Relaxed structures from a DFT study of these cases:
- the reaction Zr* + F* + HBr(g) → ZrBr* + HF(g) at a top Zr atom (originally bonded to already come out onto the surface, 6.4 Å from its site, and has 6 F) on fluorinated monoclinic ZrO2(-111), with 18.0 F per nm²
- the reaction ZrBr* + 3 F* → Zr vacancy + ZrF3Br(g) at a top Zr atom (originally bonded to already come out onto the surface, 6.4 Å from its site, and has 6 F) on fluorinated monoclinic ZrO2(-111), with 18.0 F per nm²
- the reaction Zr* + 4 F* → Zr vacancy + ZrF4(g) at a top Zr atom (originally bonded to already come out onto the surface, 6.4 Å from its site, and has 6 F) on fluorinated monoclinic ZrO2(-111), with 18.0 F per nm²
- the reaction Zr* + 4 F* + HBr(g) → Zr vacancy + ZrF3Br(g) + HF(g) at a top Zr atom (originally bonded to already come out onto the surface, 6.4 Å from its site, and has 6 F) on fluorinated monoclinic ZrO2(-111), with 18.0 F per nm²
- the reaction Zr* + F* + SiBr4(g) → ZrBr* + SiFBr3(g) at a top Zr atom (originally bonded to already come out onto the surface, 6.4 Å from its site, and has 6 F) on fluorinated monoclinic ZrO2(-111), with 18.0 F per nm²
- the reaction Zr* + 4 F* + SiBr4(g) → Zr vacancy + ZrF3Br(g) + SiFBr3(g) at a top Zr atom (originally bonded to already come out onto the surface, 6.4 Å from its site, and has 6 F) on fluorinated monoclinic ZrO2(-111), with 18.0 F per nm²
- a top Zr atom (originally bonded to already come out onto the surface, 6.4 Å from its site, and has 6 F) carrying 1 Br (the surface has 1 F fewer) on fluorinated monoclinic ZrO2(-111), with 18.0 F per nm²

They can include metastable forms and reference structures, such as a clean host or a free molecule. Learned potentials proposed many of the starting structures, and made any amorphous part.

A slab (BrF47O48Zr36), relaxed in r2SCAN+rVV10 with the first 48 atoms held:
132
Lattice="11.9703 0 0 -4.9808 11.1149 0 0 0 30" pbc="T T F"
F 9.416 1.998 6.005
F 3.769 5.708 6.004
F -1.879 9.416 6
F 6.556 1.361 6.582
F 0.907 5.067 6.582
F 7.224 8.771 6.582
F 2.499 2.951 6.812
F 8.819 6.657 6.812
F 3.168 10.36 6.813
F -0.054 2.424 6.918
F 6.268 6.127 6.92
F 0.618 9.832 6.919
F 1.662 0.015 7.116
F 7.983 3.722 7.116
F 2.332 7.427 7.116
F 10.669 0.321 7.457
F 5.018 4.027 7.457
F -0.633 7.733 7.457
Zr 9.733 2.516 7.792
Zr 4.082 6.221 7.793
Zr -1.568 9.925 7.79
O 4.276 0.652 7.855
O -1.375 4.358 7.854
O 4.945 8.062 7.856
Zr 6.382 0.217 8.083
Zr 0.73 3.923 8.081
Zr 7.05 7.628 8.082
Zr 3.832 2.529 8.253
Zr -1.818 6.235 8.253
Zr 4.502 9.94 8.254
F 8.421 0.907 8.529
F 2.77 4.612 8.528
F -2.88 8.319 8.529
Zr 0.496 0.382 8.725
Zr 6.815 4.087 8.724
Zr 1.165 7.793 8.724
F 1.828 2.098 8.913
F 8.149 5.802 8.914
F 2.499 9.507 8.915
O 5.924 2.207 8.965
O 0.273 5.912 8.964
O 6.593 9.617 8.966
O -0.662 2.122 9.224
O 5.658 5.827 9.225
O 0.008 9.533 9.225
O 8.57 3.279 9.473
O 2.92 6.984 9.473
O -2.73 10.69 9.473
O 3.827 2.943 10.207
O -1.818 6.653 10.202
O 4.528 10.383 10.205
O 6.654 0.233 10.503
O 0.975 3.878 10.505
O 7.351 7.654 10.539
O 0.239 0.301 10.834
O 6.553 3.997 10.829
O 0.876 7.728 10.83
Zr 5.555 2.014 11.087
Zr -0.088 5.716 11.123
Zr 6.223 9.421 11.134
O 4.243 0.472 11.324
Zr -0.291 2.342 11.289
Zr 6.026 6.061 11.333
O 4.943 7.861 11.274
O -1.393 4.136 11.377
Zr 0.385 9.773 11.359
O 4.08 5.427 11.536
Zr 2.944 7.23 11.536
Zr -2.68 10.962 11.544
O 9.718 1.736 11.603
Zr 8.607 3.56 11.56
O -1.583 9.148 11.598
Zr 8.43 0.146 11.762
Zr 2.756 3.906 11.797
Zr -2.873 7.561 11.783
O 2.443 9.33 12.034
O 8.064 5.619 12.089
O 1.757 1.893 12.155
O 1.685 5.673 12.153
O 7.287 1.946 12.335
O -3.984 9.398 12.399
O 4.573 2.995 12.667
O -1.187 6.592 12.676
O 5.198 10.343 12.692
F -0.277 2.497 13.41
O 5.925 6.185 13.447
O 0.472 10.14 13.428
O 3.478 7.582 13.572
O 8.745 3.698 13.687
O -2.294 11.093 13.696
O 2.461 3.731 13.936
O -3.254 7.404 13.93
O 8.131 0.028 13.951
F 0.814 7.585 14.019
Zr 2.187 9.161 14.143
Zr 7.738 5.448 14.212
Zr 1.475 1.713 14.26
F 0.104 5.059 14.314
O 0.218 0.098 14.497
Zr 7.777 2.098 14.539
F 6.21 8.744 14.507
F 5.657 1.374 14.611
Zr 4.576 3.339 14.58
Zr -1.12 6.871 14.645
Zr -3.526 9.429 14.612
Zr 5.231 10.737 14.677
O 6.511 3.778 14.776
F 9.829 1.592 15.008
O -1.484 8.828 15.043
Zr 4.772 6.991 15.053
Zr -0.657 10.725 15.192
O 4.014 5.123 15.35
F 3.373 1.83 15.379
F 3.894 9.242 15.413
Zr 1.799 5.125 15.545
F -2.486 5.571 15.489
F 0.961 2.968 15.77
F 6.709 6.248 15.797
F 2.618 7.051 15.841
F 1.119 9.638 15.811
F -2.664 10.775 16.048
F 0.162 6.405 16.242
F 7.632 1.799 16.411
F 7.826 8.72 16.403
F 5.755 10.408 16.642
F 4.742 0.292 16.911
F 5.15 7.752 16.912
F 2.073 4.633 17.324
Zr 6.457 8.996 18.175
F -4.291 10.332 18.705
F 7.272 7.42 18.821
Br 4.538 9.409 19.726

A slab (F44O48Zr35), relaxed in r2SCAN+rVV10 with the first 48 atoms held:
127
Lattice="11.9703 0 0 -4.9808 11.1149 0 0 0 30" pbc="T T F"
F 9.416 1.998 6.005
F 3.769 5.708 6.004
F -1.879 9.416 6
F 6.556 1.361 6.582
F 0.907 5.067 6.582
F 7.224 8.771 6.582
F 2.499 2.951 6.812
F 8.819 6.657 6.812
F 3.168 10.36 6.813
F -0.054 2.424 6.918
F 6.268 6.127 6.92
F 0.618 9.832 6.919
F 1.662 0.015 7.116
F 7.983 3.722 7.116
F 2.332 7.427 7.116
F 10.669 0.321 7.457
F 5.018 4.027 7.457
F -0.633 7.733 7.457
Zr 9.733 2.516 7.792
Zr 4.082 6.221 7.793
Zr -1.568 9.925 7.79
O 4.276 0.652 7.855
O -1.375 4.358 7.854
O 4.945 8.062 7.856
Zr 6.382 0.217 8.083
Zr 0.73 3.923 8.081
Zr 7.05 7.628 8.082
Zr 3.832 2.529 8.253
Zr -1.818 6.235 8.253
Zr 4.502 9.94 8.254
F 8.421 0.907 8.529
F 2.77 4.612 8.528
F -2.88 8.319 8.529
Zr 0.496 0.382 8.725
Zr 6.815 4.087 8.724
Zr 1.165 7.793 8.724
F 1.828 2.098 8.913
F 8.149 5.802 8.914
F 2.499 9.507 8.915
O 5.924 2.207 8.965
O 0.273 5.912 8.964
O 6.593 9.617 8.966
O -0.662 2.122 9.224
O 5.658 5.827 9.225
O 0.008 9.533 9.225
O 8.57 3.279 9.473
O 2.92 6.984 9.473
O -2.73 10.69 9.473
O 3.832 2.929 10.211
O -1.817 6.658 10.198
O 4.523 10.396 10.205
O 6.659 0.242 10.529
O 0.977 3.873 10.51
O 7.358 7.634 10.56
O 0.246 0.315 10.82
O 6.559 3.992 10.818
O 0.876 7.727 10.832
Zr 5.565 2.01 11.105
Zr -0.083 5.721 11.135
Zr 6.198 9.435 11.157
Zr -0.279 2.343 11.284
Zr 6.036 6.061 11.35
O 4.946 7.851 11.251
O 4.243 0.472 11.367
O -1.404 4.143 11.371
Zr 0.416 9.767 11.352
Zr 8.614 3.532 11.488
Zr 2.958 7.231 11.549
Zr -2.679 10.963 11.522
O 9.729 1.746 11.578
O 4.101 5.417 11.552
O -1.58 9.161 11.609
Zr 8.465 0.134 11.817
Zr 2.773 3.905 11.804
Zr -2.864 7.57 11.769
O 2.477 9.318 12.023
O 8.086 5.56 12.127
O 1.697 5.667 12.143
O 1.763 1.87 12.17
O 7.331 1.98 12.359
O -3.977 9.434 12.357
O 4.576 2.98 12.673
O -1.199 6.6 12.67
O 5.198 10.338 12.702
F -0.277 2.595 13.382
O 5.97 6.276 13.45
O 0.525 10.125 13.383
O 3.473 7.565 13.57
F 8.822 3.686 13.718
O 2.669 0.007 13.888
O 2.472 3.721 13.933
O -3.276 7.431 13.914
F 0.78 7.633 13.988
O 3.117 11.096 14
Zr 7.692 5.531 14.223
Zr 2.233 9.124 14.152
Zr 1.436 1.789 14.269
F 0.137 5.12 14.279
O 0.234 0.167 14.541
Zr 4.585 3.277 14.602
Zr -1.117 6.936 14.643
Zr -3.521 9.432 14.573
Zr 7.607 1.993 14.651
O 6.559 3.831 14.681
F 6.282 8.803 14.678
O 5.633 1.431 14.82
F 9.752 1.658 14.788
Zr 5.25 10.786 14.818
O -1.489 8.894 14.972
Zr -0.534 10.834 15.067
Zr 4.748 7.006 15.168
O 4.01 5.104 15.36
F -2.479 5.558 15.413
F 3.945 9.18 15.429
F 3.24 1.863 15.506
Zr 1.8 5.128 15.544
F 0.877 3.055 15.759
F 6.773 6.368 15.819
F 2.514 7.075 15.772
F 1.188 9.786 15.812
F 0.109 6.418 16.239
F -3.786 9.417 16.444
F 7.8 1.915 16.533
F 5.439 10.884 16.698
F -1.021 10.862 16.904
F 4.838 7.411 17.015
F 2.039 4.667 17.34

A slab (F44O48Zr35), relaxed in r2SCAN+rVV10 with the first 48 atoms held:
127
Lattice="11.9703 0 0 -4.9808 11.1149 0 0 0 30" pbc="T T F"
F 9.416 1.998 6.005
F 3.769 5.708 6.004
F -1.879 9.416 6
F 6.556 1.361 6.582
F 0.907 5.067 6.582
F 7.224 8.771 6.582
F 2.499 2.951 6.812
F 8.819 6.657 6.812
F 3.168 10.36 6.813
F -0.054 2.424 6.918
F 6.268 6.127 6.92
F 0.618 9.832 6.919
F 1.662 0.015 7.116
F 7.983 3.722 7.116
F 2.332 7.427 7.116
F 10.669 0.321 7.457
F 5.018 4.027 7.457
F -0.633 7.733 7.457
Zr 9.733 2.516 7.792
Zr 4.082 6.221 7.793
Zr -1.568 9.925 7.79
O 4.276 0.652 7.855
O -1.375 4.358 7.854
O 4.945 8.062 7.856
Zr 6.382 0.217 8.083
Zr 0.73 3.923 8.081
Zr 7.05 7.628 8.082
Zr 3.832 2.529 8.253
Zr -1.818 6.235 8.253
Zr 4.502 9.94 8.254
F 8.421 0.907 8.529
F 2.77 4.612 8.528
F -2.88 8.319 8.529
Zr 0.496 0.382 8.725
Zr 6.815 4.087 8.724
Zr 1.165 7.793 8.724
F 1.828 2.098 8.913
F 8.149 5.802 8.914
F 2.499 9.507 8.915
O 5.924 2.207 8.965
O 0.273 5.912 8.964
O 6.593 9.617 8.966
O -0.662 2.122 9.224
O 5.658 5.827 9.225
O 0.008 9.533 9.225
O 8.57 3.279 9.473
O 2.92 6.984 9.473
O -2.73 10.69 9.473
O 3.836 2.95 10.205
O -1.823 6.65 10.2
O 4.52 10.384 10.214
O 6.67 0.239 10.521
O 0.968 3.881 10.496
O 7.359 7.64 10.575
O 0.238 0.305 10.827
O 6.558 3.993 10.82
O 0.879 7.729 10.826
Zr 5.563 2.006 11.096
Zr -0.088 5.719 11.122
Zr 6.214 9.436 11.174
O 4.243 0.47 11.298
Zr -0.284 2.345 11.281
O 4.943 7.859 11.263
Zr 0.399 9.77 11.319
O -1.401 4.136 11.398
Zr 6.036 6.065 11.354
Zr 8.607 3.531 11.493
Zr -2.69 10.961 11.536
O 9.718 1.743 11.572
O 4.1 5.425 11.571
Zr 2.956 7.237 11.555
O -1.577 9.156 11.585
Zr 8.462 0.133 11.816
Zr 2.765 3.905 11.792
Zr -2.868 7.583 11.796
O 1.737 1.902 12.141
O 8.081 5.556 12.135
O 1.696 5.671 12.138
O 2.435 9.328 12.058
O 7.322 1.973 12.365
O -3.968 9.425 12.405
O 4.566 2.959 12.664
O -1.194 6.59 12.66
O 5.203 10.356 12.716
F -0.3 2.486 13.405
O 0.469 10.179 13.376
O 5.968 6.286 13.453
O 3.466 7.608 13.584
O 2.733 0.074 13.697
F 8.823 3.67 13.724
O 2.469 3.705 13.925
O -3.257 7.415 13.926
F 0.784 7.64 13.973
O 3.097 11.093 14.006
Zr 7.691 5.539 14.232
Zr 2.206 9.139 14.173
Zr 1.459 1.759 14.255
F 0.144 5.093 14.26
O 0.291 0.107 14.625
Zr 4.592 3.285 14.586
Zr -1.116 6.888 14.626
Zr 7.603 1.982 14.657
O 6.56 3.812 14.659
F 6.236 8.794 14.676
Zr -3.479 9.416 14.735
F 9.741 1.632 14.848
Zr 5.263 10.765 14.82
O 5.618 1.411 14.86
O -1.409 8.854 14.88
Zr -0.603 10.838 14.952
Zr 4.741 7.016 15.171
O 4.001 5.105 15.345
F 9.486 5.527 15.423
F 3.276 1.884 15.512
Zr 1.806 5.1 15.539
F 3.893 9.21 15.462
F 0.894 3.028 15.751
F 6.71 6.283 15.834
F 2.502 7.063 15.773
F 1.058 9.836 15.835
F -2.343 10.716 16.149
F 0.118 6.38 16.231
F -3.844 8.611 16.406
F 7.764 1.918 16.548
F 5.502 10.802 16.703
F 4.821 7.43 17.017
F 2.058 4.635 17.335

A slab (F44O48Zr35), relaxed in r2SCAN+rVV10 with the first 48 atoms held:
127
Lattice="11.9703 0 0 -4.9808 11.1149 0 0 0 30" pbc="T T F"
F 9.416 1.998 6.005
F 3.769 5.708 6.004
F -1.879 9.416 6
F 6.556 1.361 6.582
F 0.907 5.067 6.582
F 7.224 8.771 6.582
F 2.499 2.951 6.812
F 8.819 6.657 6.812
F 3.168 10.36 6.813
F -0.054 2.424 6.918
F 6.268 6.127 6.92
F 0.618 9.832 6.919
F 1.662 0.015 7.116
F 7.983 3.722 7.116
F 2.332 7.427 7.116
F 10.669 0.321 7.457
F 5.018 4.027 7.457
F -0.633 7.733 7.457
Zr 9.733 2.516 7.792
Zr 4.082 6.221 7.793
Zr -1.568 9.925 7.79
O 4.276 0.652 7.855
O -1.375 4.358 7.854
O 4.945 8.062 7.856
Zr 6.382 0.217 8.083
Zr 0.73 3.923 8.081
Zr 7.05 7.628 8.082
Zr 3.832 2.529 8.253
Zr -1.818 6.235 8.253
Zr 4.502 9.94 8.254
F 8.421 0.907 8.529
F 2.77 4.612 8.528
F -2.88 8.319 8.529
Zr 0.496 0.382 8.725
Zr 6.815 4.087 8.724
Zr 1.165 7.793 8.724
F 1.828 2.098 8.913
F 8.149 5.802 8.914
F 2.499 9.507 8.915
O 5.924 2.207 8.965
O 0.273 5.912 8.964
O 6.593 9.617 8.966
O -0.662 2.122 9.224
O 5.658 5.827 9.225
O 0.008 9.533 9.225
O 8.57 3.279 9.473
O 2.92 6.984 9.473
O -2.73 10.69 9.473
O 3.848 2.949 10.193
O -1.821 6.649 10.218
O 4.529 10.393 10.199
O 6.682 0.227 10.523
O 0.989 3.951 10.52
O 7.341 7.629 10.595
O 0.221 0.297 10.834
O 6.556 4.005 10.816
O 0.896 7.705 10.843
Zr 5.58 1.997 11.095
Zr -0.146 5.752 11.168
Zr 6.232 9.438 11.166
O 4.259 0.472 11.276
Zr -0.26 2.348 11.302
O 4.914 7.863 11.282
O -1.406 4.14 11.354
Zr 6.031 6.064 11.364
Zr 0.387 9.777 11.356
Zr 8.613 3.537 11.491
Zr 2.973 7.257 11.502
O 9.753 1.742 11.631
O 4.047 5.437 11.566
O -1.569 9.152 11.589
Zr -2.687 10.993 11.572
Zr 2.759 3.832 11.74
Zr 8.467 0.143 11.784
Zr -2.839 7.579 11.835
O 1.747 1.923 12.059
O 8.088 5.554 12.127
O 2.478 9.301 12.055
O 7.336 1.987 12.329
O 1.653 5.675 12.364
O -3.961 9.412 12.381
O 4.574 2.992 12.627
O -1.159 6.58 12.742
O 5.138 10.276 12.686
F -0.184 2.722 13.388
O 5.989 6.346 13.434
O 0.48 10.137 13.388
O 2.737 0.138 13.651
F 8.81 3.684 13.704
O 3.253 7.375 13.666
O 2.463 3.718 13.88
O -3.272 7.436 13.942
O 8.084 0.011 13.976
Zr 2.141 9.235 14.149
Zr 7.695 5.546 14.211
F 0.765 7.585 14.181
O 0.154 0.149 14.278
Zr 1.441 1.733 14.376
Zr 4.594 3.31 14.55
Zr 2.108 5.723 14.455
Zr 7.568 2.007 14.65
F 6.224 8.794 14.602
O 5.622 1.449 14.7
O 6.561 3.852 14.692
Zr -3.571 9.511 14.656
Zr 5.227 10.837 14.737
F 9.739 1.688 14.833
Zr -1.261 7.033 14.848
F 0.183 5.292 14.877
O -1.528 9.035 14.9
O 4.067 5.233 15.144
Zr 4.857 7.131 15.25
Zr -0.673 10.93 15.175
F 3.926 9.168 15.35
F 9.402 5.514 15.446
F 3.328 1.98 15.511
F 6.728 6.323 15.839
F 1.145 9.834 15.792
F -2.874 11.061 15.93
F 0.775 2.557 15.951
F 2.507 7.028 15.969
F -3.871 8.65 16.325
F 7.738 1.783 16.521
F -0.56 7.101 16.61
F 5.671 10.661 16.574
F 4.462 0.121 17.034
F 4.885 7.44 17.099

A slab (F44O48Zr35), relaxed in r2SCAN+rVV10 with the first 48 atoms held:
127
Lattice="11.9703 0 0 -4.9808 11.1149 0 0 0 30" pbc="T T F"
F 9.416 1.998 6.005
F 3.769 5.708 6.004
F -1.879 9.416 6
F 6.556 1.361 6.582
F 0.907 5.067 6.582
F 7.224 8.771 6.582
F 2.499 2.951 6.812
F 8.819 6.657 6.812
F 3.168 10.36 6.813
F -0.054 2.424 6.918
F 6.268 6.127 6.92
F 0.618 9.832 6.919
F 1.662 0.015 7.116
F 7.983 3.722 7.116
F 2.332 7.427 7.116
F 10.669 0.321 7.457
F 5.018 4.027 7.457
F -0.633 7.733 7.457
Zr 9.733 2.516 7.792
Zr 4.082 6.221 7.793
Zr -1.568 9.925 7.79
O 4.276 0.652 7.855
O -1.375 4.358 7.854
O 4.945 8.062 7.856
Zr 6.382 0.217 8.083
Zr 0.73 3.923 8.081
Zr 7.05 7.628 8.082
Zr 3.832 2.529 8.253
Zr -1.818 6.235 8.253
Zr 4.502 9.94 8.254
F 8.421 0.907 8.529
F 2.77 4.612 8.528
F -2.88 8.319 8.529
Zr 0.496 0.382 8.725
Zr 6.815 4.087 8.724
Zr 1.165 7.793 8.724
F 1.828 2.098 8.913
F 8.149 5.802 8.914
F 2.499 9.507 8.915
O 5.924 2.207 8.965
O 0.273 5.912 8.964
O 6.593 9.617 8.966
O -0.662 2.122 9.224
O 5.658 5.827 9.225
O 0.008 9.533 9.225
O 8.57 3.279 9.473
O 2.92 6.984 9.473
O -2.73 10.69 9.473
O 3.833 2.941 10.208
O -1.823 6.652 10.204
O 4.524 10.392 10.205
O 6.664 0.234 10.513
O 0.97 3.879 10.502
O 7.346 7.648 10.537
O 0.237 0.304 10.836
O 6.558 3.995 10.83
O 0.876 7.732 10.825
Zr 5.565 2.007 11.088
Zr -0.097 5.717 11.124
Zr 6.218 9.432 11.154
O 4.25 0.472 11.326
Zr -0.287 2.342 11.29
Zr 6.024 6.066 11.308
O 4.937 7.858 11.271
O -1.4 4.141 11.383
Zr 0.391 9.779 11.357
O 4.078 5.428 11.528
Zr 2.932 7.228 11.512
O 9.72 1.747 11.618
Zr 8.606 3.564 11.569
O -1.574 9.151 11.6
Zr -2.682 10.957 11.555
Zr 8.463 0.131 11.791
Zr 2.755 3.904 11.789
Zr -2.879 7.573 11.79
O 2.444 9.327 12.046
O 1.763 1.894 12.146
O 8.035 5.632 12.115
O 1.682 5.674 12.145
O 7.297 1.937 12.362
O -3.981 9.395 12.388
O 4.587 3.002 12.665
O -1.181 6.606 12.678
O 5.181 10.318 12.7
F -0.249 2.521 13.406
O 5.892 6.198 13.444
O 0.49 10.14 13.439
O 3.449 7.55 13.545
O 2.718 0.017 13.699
O 8.717 3.744 13.699
O 2.468 3.737 13.926
O -3.252 7.396 13.927
O 3.155 11.111 14.025
F 0.829 7.576 14.055
Zr 7.718 5.48 14.239
Zr 2.193 9.175 14.154
Zr 1.489 1.706 14.257
F 0.089 5.059 14.311
O 0.231 0.106 14.499
Zr 7.777 2.116 14.547
F 5.666 1.393 14.617
Zr 4.576 3.346 14.573
Zr -1.127 6.877 14.648
F 6.219 8.747 14.572
Zr -3.535 9.413 14.691
O 6.507 3.811 14.824
Zr 5.247 10.763 14.779
F 9.828 1.655 14.913
Zr 4.741 6.998 14.943
O -1.449 8.834 15.03
Zr -0.651 10.732 15.185
O 4.007 5.142 15.323
F 3.38 1.863 15.403
Zr 1.789 5.114 15.533
F 9.447 5.597 15.523
F 3.969 9.088 15.46
F 0.977 2.993 15.77
F 6.567 6.356 15.84
F 1.144 9.647 15.824
F 2.65 7.039 15.878
F -2.636 10.805 16.06
F 0.161 6.386 16.251
F 7.666 1.813 16.423
F 8.011 8.619 16.363
F 5.59 10.638 16.652
F 4.76 0.301 16.909
F 2.101 4.644 17.319

A slab (F44O48Zr35), relaxed in r2SCAN+rVV10 with the first 48 atoms held:
127
Lattice="11.9703 0 0 -4.9808 11.1149 0 0 0 30" pbc="T T F"
F 9.416 1.998 6.005
F 3.769 5.708 6.004
F -1.879 9.416 6
F 6.556 1.361 6.582
F 0.907 5.067 6.582
F 7.224 8.771 6.582
F 2.499 2.951 6.812
F 8.819 6.657 6.812
F 3.168 10.36 6.813
F -0.054 2.424 6.918
F 6.268 6.127 6.92
F 0.618 9.832 6.919
F 1.662 0.015 7.116
F 7.983 3.722 7.116
F 2.332 7.427 7.116
F 10.669 0.321 7.457
F 5.018 4.027 7.457
F -0.633 7.733 7.457
Zr 9.733 2.516 7.792
Zr 4.082 6.221 7.793
Zr -1.568 9.925 7.79
O 4.276 0.652 7.855
O -1.375 4.358 7.854
O 4.945 8.062 7.856
Zr 6.382 0.217 8.083
Zr 0.73 3.923 8.081
Zr 7.05 7.628 8.082
Zr 3.832 2.529 8.253
Zr -1.818 6.235 8.253
Zr 4.502 9.94 8.254
F 8.421 0.907 8.529
F 2.77 4.612 8.528
F -2.88 8.319 8.529
Zr 0.496 0.382 8.725
Zr 6.815 4.087 8.724
Zr 1.165 7.793 8.724
F 1.828 2.098 8.913
F 8.149 5.802 8.914
F 2.499 9.507 8.915
O 5.924 2.207 8.965
O 0.273 5.912 8.964
O 6.593 9.617 8.966
O -0.662 2.122 9.224
O 5.658 5.827 9.225
O 0.008 9.533 9.225
O 8.57 3.279 9.473
O 2.92 6.984 9.473
O -2.73 10.69 9.473
O 3.824 2.951 10.203
O -1.828 6.627 10.209
O 4.531 10.374 10.199
O 6.645 0.239 10.5
O 0.965 3.882 10.502
O 7.368 7.624 10.556
O 0.237 0.294 10.825
O 6.556 4.005 10.812
O 0.873 7.721 10.832
Zr 5.54 2.014 11.092
Zr -0.082 5.719 11.129
Zr 6.254 9.402 11.106
O 4.235 0.468 11.327
Zr -0.29 2.339 11.286
O 4.956 7.864 11.268
O -1.391 4.125 11.442
Zr 6.033 6.051 11.362
Zr 0.382 9.764 11.373
O 9.705 1.73 11.544
Zr 8.604 3.527 11.493
O 4.097 5.436 11.573
Zr 2.958 7.245 11.552
O -1.596 9.146 11.596
Zr -2.69 10.959 11.564
Zr 8.394 0.159 11.726
Zr 2.754 3.905 11.802
Zr -2.86 7.564 11.808
O 2.454 9.33 12.003
O 1.715 1.903 12.151
O 8.093 5.535 12.153
O 1.703 5.676 12.154
O 7.309 1.992 12.31
O -3.998 9.401 12.403
O 4.555 2.996 12.634
O -1.171 6.607 12.669
O 5.234 10.392 12.654
F -0.373 2.314 13.424
O 0.484 10.122 13.411
O 5.984 6.272 13.454
O 3.513 7.672 13.602
O 2.661 0.041 13.72
F 8.852 3.587 13.746
O 8.108 0.011 13.874
O 2.447 3.662 13.929
O -3.236 7.4 13.931
F 0.829 7.587 14.003
Zr 7.709 5.507 14.245
Zr 2.189 9.176 14.151
Zr 1.454 1.701 14.27
F 0.131 5.049 14.267
Zr 4.596 3.229 14.566
O 6.563 3.797 14.618
Zr -1.089 6.896 14.643
F 6.165 8.766 14.626
Zr 5.241 10.693 14.556
O 0.198 0.06 14.717
O 5.632 1.389 14.708
Zr 7.573 1.955 14.668
Zr -3.486 9.399 14.729
O -1.419 8.846 14.993
F 9.705 1.45 15.153
Zr 4.73 6.945 15.152
Zr -0.61 10.824 15.235
O 4.011 5.046 15.342
F -2.46 5.509 15.412
F 3.277 1.856 15.491
Zr 1.8 5.05 15.544
F 3.899 9.421 15.528
F 0.884 2.978 15.762
F 6.706 6.225 15.84
F 2.56 6.996 15.784
F 1.157 9.691 15.824
F -2.589 10.746 16.108
F 0.142 6.342 16.237
F 8.004 8.595 16.38
F 7.623 1.985 16.562
F 4.887 7.564 16.938
F 4.72 0.218 17.031
F 2.062 4.586 17.337

A slab (F44O48Zr35), relaxed in r2SCAN+rVV10 with the first 48 atoms held:
127
Lattice="11.9703 0 0 -4.9808 11.1149 0 0 0 30" pbc="T T F"
F 9.416 1.998 6.005
F 3.769 5.708 6.004
F -1.879 9.416 6
F 6.556 1.361 6.582
F 0.907 5.067 6.582
F 7.224 8.771 6.582
F 2.499 2.951 6.812
F 8.819 6.657 6.812
F 3.168 10.36 6.813
F -0.054 2.424 6.918
F 6.268 6.127 6.92
F 0.618 9.832 6.919
F 1.662 0.015 7.116
F 7.983 3.722 7.116
F 2.332 7.427 7.116
F 10.669 0.321 7.457
F 5.018 4.027 7.457
F -0.633 7.733 7.457
Zr 9.733 2.516 7.792
Zr 4.082 6.221 7.793
Zr -1.568 9.925 7.79
O 4.276 0.652 7.855
O -1.375 4.358 7.854
O 4.945 8.062 7.856
Zr 6.382 0.217 8.083
Zr 0.73 3.923 8.081
Zr 7.05 7.628 8.082
Zr 3.832 2.529 8.253
Zr -1.818 6.235 8.253
Zr 4.502 9.94 8.254
F 8.421 0.907 8.529
F 2.77 4.612 8.528
F -2.88 8.319 8.529
Zr 0.496 0.382 8.725
Zr 6.815 4.087 8.724
Zr 1.165 7.793 8.724
F 1.828 2.098 8.913
F 8.149 5.802 8.914
F 2.499 9.507 8.915
O 5.924 2.207 8.965
O 0.273 5.912 8.964
O 6.593 9.617 8.966
O -0.662 2.122 9.224
O 5.658 5.827 9.225
O 0.008 9.533 9.225
O 8.57 3.279 9.473
O 2.92 6.984 9.473
O -2.73 10.69 9.473
O 3.834 2.955 10.203
O -1.815 6.652 10.206
O 4.53 10.411 10.193
O 6.675 0.244 10.514
O 0.982 3.887 10.498
O 7.345 7.63 10.551
O 0.235 0.313 10.83
O 6.563 4.005 10.814
O 0.875 7.712 10.841
Zr 5.568 2.006 11.082
Zr -0.074 5.712 11.113
Zr 6.204 9.431 11.151
O 4.25 0.471 11.277
Zr -0.265 2.34 11.313
Zr 6.02 6.062 11.344
O 4.926 7.849 11.261
O -1.396 4.144 11.363
Zr 0.396 9.78 11.355
Zr 8.62 3.547 11.488
Zr -2.685 10.978 11.546
O 9.75 1.751 11.631
O 4.074 5.424 11.567
Zr 2.941 7.222 11.569
O -1.573 9.139 11.612
Zr 8.453 0.144 11.776
Zr 2.754 3.889 11.807
Zr -2.88 7.585 11.753
O 2.452 9.325 12.019
O 1.762 1.897 12.147
O 8.084 5.577 12.127
O 1.653 5.644 12.216
O 7.343 2 12.336
O -3.982 9.415 12.351
O 4.584 2.99 12.627
O -1.179 6.544 12.718
O 5.137 10.287 12.669
F -0.152 2.74 13.416
O 5.969 6.288 13.444
O 0.487 10.172 13.389
O 3.401 7.561 13.617
O 2.752 0.064 13.663
F 8.878 3.723 13.714
O -3.236 7.484 13.885
O 8.105 0.008 13.975
O 2.505 3.693 13.969
F 0.722 7.669 14.084
Zr 2.181 9.184 14.132
O 0.151 0.164 14.25
Zr 7.703 5.574 14.222
Zr 1.491 1.678 14.316
Zr 4.694 3.264 14.539
Zr 7.659 2.008 14.635
Zr -1.217 7.075 14.6
F 6.212 8.795 14.594
O 6.637 3.844 14.664
Zr -3.586 9.519 14.653
Zr 5.208 10.777 14.727
O 5.698 1.438 14.753
F 9.795 1.665 14.8
O -1.507 8.99 15.043
Zr -0.607 10.91 15.145
Zr 4.746 7.041 15.156
O 4.132 5.077 15.365
F -2.5 5.658 15.449
F 3.883 9.206 15.442
F 3.378 1.923 15.489
F 0.103 5.646 15.47
Zr 2.05 4.899 15.666
F 0.951 3.004 15.818
F 6.733 6.355 15.81
F 1.156 9.774 15.792
F 2.016 0.02 15.912
F 2.443 6.889 15.869
F -3.889 8.689 16.329
F 7.836 1.877 16.518
F 5.739 10.738 16.555
F 4.44 0.021 17.024
F 4.796 7.427 17.005
F 2.378 4.44 17.449
